Relaxed structures: Fm-3m NaI(110) on F-43m ScNiBi(110)

1 cell of NaI(110) on 1 of ScNiBi(110), with [1-10] along [1-10]; the film is strained by −2.9% and −2.9% in the plane and +2.4% along its normal. The learned potential PET-MAD placed the film on the substrate, for up to three pairs of terminations. DFT then relaxed up to 6 Å on each side of the interface, with the rest of the substrate held and the rest of the film rigid, and the same atoms of each slab alone.

The interface (11 Bi, 8 I, 8 Na, 11 Ni and 11 Sc atoms), relaxed in r2SCAN+rVV10:
49
Lattice="4.3807 0 0 0 6.1952 0 0 0 53.76" pbc="T T F"
Bi 0.001 3.163 6.588
Sc 4.378 0.108 6.895
Ni 2.191 1.647 6.965
Sc 2.192 3.093 8.912
Ni 0 4.637 8.955
Bi 2.188 6.178 8.993
Bi 0 3.099 11.145
Sc 0 0.001 11.158
Ni 2.192 1.552 11.163
Bi 2.19 0 13.329
Sc 2.19 3.098 13.329
Ni 0 4.646 13.329
Sc 0 0 15.519
Ni 2.19 1.549 15.519
Bi 0 3.098 15.519
Bi 2.19 0 17.71
Sc 2.19 3.098 17.71
Ni 0 4.646 17.71
Sc 0 0 19.9
Ni 2.19 1.549 19.9
Bi 0 3.098 19.9
Bi 2.19 0 22.09
Sc 2.19 3.098 22.09
Ni 0 4.646 22.09
Sc 4.38 0.009 24.267
Ni 2.19 1.545 24.276
Bi 4.38 3.102 24.282
Bi 2.189 6.16 26.429
Sc 2.189 3.064 26.494
Ni 4.379 4.668 26.466
Ni 2.189 1.538 28.526
Sc 4.379 0.038 28.571
Bi 4.379 3.158 28.718
I 2.187 0.224 30.888
Na 2.187 3.353 31.011
Na 4.375 0.224 33.31
I 4.376 3.319 33.334
I 2.184 0.212 35.61
Na 2.184 3.309 35.635
Na 4.374 0.209 37.947
I 4.374 3.307 37.947
I 2.184 0.209 40.256
Na 2.184 3.307 40.256
Na 4.374 0.209 42.565
I 4.374 3.307 42.565
I 2.182 0.211 44.819
Na 2.189 3.309 44.966
Na 4.37 0.213 46.955
I 4.377 3.308 47.243

The strained slab of Fm-3m NaI(110) alone (8 I and 8 Na atoms), relaxed in r2SCAN+rVV10:
16
Lattice="4.3807 0 0 0 6.1952 0 0 0 30.24" pbc="T T F"
I 2.178 0.205 6.983
Na 2.172 3.304 7.301
Na 4.369 0.205 9.249
I 4.365 3.303 9.438
I 2.177 0.204 11.644
Na 2.175 3.301 11.715
Na 4.367 0.205 13.962
I 4.367 3.303 13.962
I 2.177 0.205 16.27
Na 2.177 3.303 16.27
Na 4.367 0.205 18.579
I 4.367 3.303 18.579
I 2.176 0.207 20.833
Na 2.183 3.305 20.98
Na 4.363 0.208 22.969
I 4.37 3.304 23.257
